Relaxed crystal structures

TaNi2Te3 (P21/m), relaxed in r2SCAN+rVV10:
{"group": "P2_1/m", "cell": {"a": 7.618, "b": 3.699, "c": 10.231, "beta": 108.58}, "sites": [["Ni", "2e", 0.0393, 0.25, 0.4325], ["Ni", "2e", 0.5965, 0.25, 0.0918], ["Ta", "2e", 0.2092, 0.25, 0.6995], ["Te", "2e", 0.5779, 0.25, 0.8385], ["Te", "2e", 0.7222, 0.25, 0.4964], ["Te", "2e", 0.948, 0.25, 0.1682]]}

TaNi2SbTe2 (P21/m), relaxed in r2SCAN+rVV10:
{"group": "P2_1/m", "cell": {"a": 7.381, "b": 3.806, "c": 10.004, "beta": 107.92}, "sites": [["Ni", "2e", 0.0419, 0.25, 0.4339], ["Ni", "2e", 0.5979, 0.25, 0.0882], ["Ta", "2e", 0.1907, 0.25, 0.7029], ["Te", "2e", 0.5687, 0.25, 0.8297], ["Sb", "2e", 0.7187, 0.25, 0.4968], ["Te", "2e", 0.9623, 0.25, 0.164]]}

TaNi5Te2 (I4/mmm), relaxed in r2SCAN+rVV10:
{"group": "I4/mmm", "cell": {"a": 3.579, "c": 20.844}, "sites": [["Ta", "2a", 0, 0, 0], ["Ni", "2b", 0, 0, 0.5], ["Ni", "8g", 0, 0.5, 0.0879], ["Te", "4e", 0, 0, 0.1749]]}

TaNi5Bi2 (I4/mmm), relaxed in r2SCAN+rVV10:
{"group": "I4/mmm", "cell": {"a": 3.581, "c": 20.345}, "sites": [["Ta", "2a", 0, 0, 0], ["Ni", "2b", 0, 0, 0.5], ["Ni", "8g", 0, 0.5, 0.0886], ["Bi", "4e", 0, 0, 0.1877]]}

TaNi5Te2 (I4/mmm), relaxed in r2SCAN+rVV10:
{"group": "I4/mmm", "cell": {"a": 3.72, "c": 18.844}, "sites": [["Ni", "2a", 0, 0, 0], ["Ta", "2b", 0, 0, 0.5], ["Ni", "8g", 0, 0.5, 0.0911], ["Te", "4e", 0, 0, 0.1803]]}

TaNi5Te2 (I4/mmm), relaxed in r2SCAN:
{"group": "I4/mmm", "cell": {"a": 3.75, "c": 19.243}, "sites": [["Ni", "2a", 0, 0, 0], ["Ta", "2b", 0, 0, 0.5], ["Ni", "8g", 0, 0.5, 0.0886], ["Te", "4e", 0, 0, 0.1754]]}

TaNi5BiSe (Cmmm), relaxed in r2SCAN+rVV10:
{"group": "Cmmm", "cell": {"a": 5.137, "b": 19.038, "c": 5.119}, "sites": [["Ni", "2a", 0, 0, 0], ["Ni", "2c", 0.5, 0, 0.5], ["Ta", "2b", 0.5, 0, 0], ["Ta", "2d", 0, 0, 0.5], ["Ni", "16r", 0.2522, 0.0934, 0.252], ["Bi", "4i", 0, 0.1936, 0], ["Se", "4j", 0, 0.3268, 0.5]]}

Ta2Ni10BiSe3 (Amm2), relaxed in r2SCAN+rVV10:
{"group": "Amm2", "cell": {"a": 5.142, "b": 5.141, "c": 18.263}, "sites": [["Ni", "2a", 0, 0, 0], ["Ni", "2b", 0.5, 0, 0.4945], ["Ta", "2b", 0.5, 0, -0.0026], ["Ta", "2a", 0, 0, 0.4975], ["Ni", "8f", 0.2538, 0.2538, 0.0944], ["Ni", "8f", 0.2479, 0.2486, 0.9005], ["Bi", "2a", 0, 0, 0.1976], ["Se", "2b", 0.5, 0, 0.6775], ["Se", "2a", 0, 0, 0.8172], ["Se", "2b", 0.5, 0, 0.3193]]}

TaNi5TeSe (Cmmm), relaxed in r2SCAN+rVV10:
{"group": "Cmmm", "cell": {"a": 5.212, "b": 18.476, "c": 5.204}, "sites": [["Ni", "2a", 0, 0, 0], ["Ni", "2c", 0.5, 0, 0.5], ["Ta", "2b", 0.5, 0, 0], ["Ta", "2d", 0, 0, 0.5], ["Ni", "16r", 0.2519, 0.0942, 0.2516], ["Te", "4i", 0, 0.186, 0], ["Se", "4j", 0, 0.3267, 0.5]]}

Ta2Ni7Te (I4mm), relaxed in r2SCAN+rVV10:
{"group": "I4mm", "cell": {"a": 3.597, "c": 42.133}, "sites": [["Te", "2a", 0, 0, 0.5], ["Ni", "4b", 0, 0.5, 0.0416], ["Ta", "2a", 0, 0, 0.0852], ["Ni", "2a", 0, 0, 0.5836], ["Ni", "4b", 0, 0.5, 0.1281], ["Ni", "2a", 0, 0, 0.172], ["Ta", "2a", 0, 0, 0.6724], ["Ni", "4b", 0, 0.5, 0.2158], ["Ta", "2a", 0, 0, 0.2598], ["Ni", "2a", 0, 0, 0.7596], ["Ni", "4b", 0, 0.5, 0.3033], ["Ni", "2a", 0, 0, 0.3483], ["Ta", "2a", 0, 0, 0.8468], ["Ni", "4b", 0, 0.5, 0.3904], ["Te", "2a", 0, 0, 0.9334]]}

TaNi5PoSe (Cmmm), relaxed in r2SCAN+rVV10:
{"group": "Cmmm", "cell": {"a": 5.204, "b": 19.097, "c": 5.193}, "sites": [["Ni", "2a", 0, 0, 0], ["Ni", "2c", 0.5, 0, 0.5], ["Ta", "2b", 0.5, 0, 0], ["Ta", "2d", 0, 0, 0.5], ["Ni", "16r", 0.2512, 0.0913, 0.2508], ["Po", "4i", 0, 0.1891, 0], ["Se", "4j", 0, 0.3325, 0.5]]}

Ta2Ni10PoTeSe2 (Amm2), relaxed in r2SCAN+rVV10:
{"group": "Amm2", "cell": {"a": 5.201, "b": 5.21, "c": 18.739}, "sites": [["Ni", "2a", 0, 0, 0.0007], ["Ni", "2b", 0.5, 0, 0.5], ["Ta", "2b", 0.5, 0, 0.0003], ["Ta", "2a", 0, 0, 0.5004], ["Ni", "8f", 0.2516, 0.2519, 0.0932], ["Ni", "8f", 0.2511, 0.2514, 0.9074], ["Po", "2a", 0, 0, 0.1915], ["Se", "2b", 0.5, 0, 0.6711], ["Te", "2a", 0, 0, 0.816], ["Se", "2b", 0.5, 0, 0.3295]]}

TaNi5PoSe (Cmcm), relaxed in r2SCAN+rVV10:
{"group": "Cmcm", "cell": {"a": 5.196, "b": 19.067, "c": 5.2}, "sites": [["Ni", "4c", 0, 0.252, 0.25], ["Ta", "4c", 0, 0.7501, 0.25], ["Ni", "16h", 0.251, 0.3415, 0.5021], ["Po", "4c", 0, 0.4395, 0.25], ["Se", "4c", 0, 0.082, 0.25]]}

Ta4Ni20Po3TeSe4 (Amm2), relaxed in r2SCAN+rVV10:
{"group": "Amm2", "cell": {"a": 10.42, "b": 5.204, "c": 18.862}, "sites": [["Ni", "2a", 0, 0, 0.002], ["Ni", "2b", 0.5, 0, 0.0015], ["Ni", "4c", 0.2498, 0, 0.4976], ["Ta", "4c", 0.2502, 0, -0.0004], ["Ta", "2a", 0, 0, 0.5001], ["Ta", "2b", 0.5, 0, 0.4994], ["Ni", "8f", 0.1265, 0.2515, 0.0922], ["Ni", "8f", 0.3739, 0.2521, 0.0917], ["Ni", "8f", 0.1234, 0.2479, 0.9078], ["Ni", "8f", 0.376, 0.2485, 0.9072], ["Te", "2a", 0, 0, 0.1828], ["Po", "2b", 0.5, 0, 0.1897], ["Se", "4c", 0.2511, 0, 0.6696], ["Se", "2a", 0, 0, 0.8301], ["Se", "2b", 0.5, 0, 0.8299], ["Po", "4c", 0.2478, 0, 0.3095]]}

TaNi5Te2 (I4/mmm), relaxed in r2SCAN+D4:
{"group": "I4/mmm", "cell": {"a": 3.732, "c": 18.886}, "sites": [["Ni", "2a", 0, 0, 0], ["Ta", "2b", 0, 0, 0.5], ["Ni", "8g", 0, 0.5, 0.0906], ["Te", "4e", 0, 0, 0.1793]]}
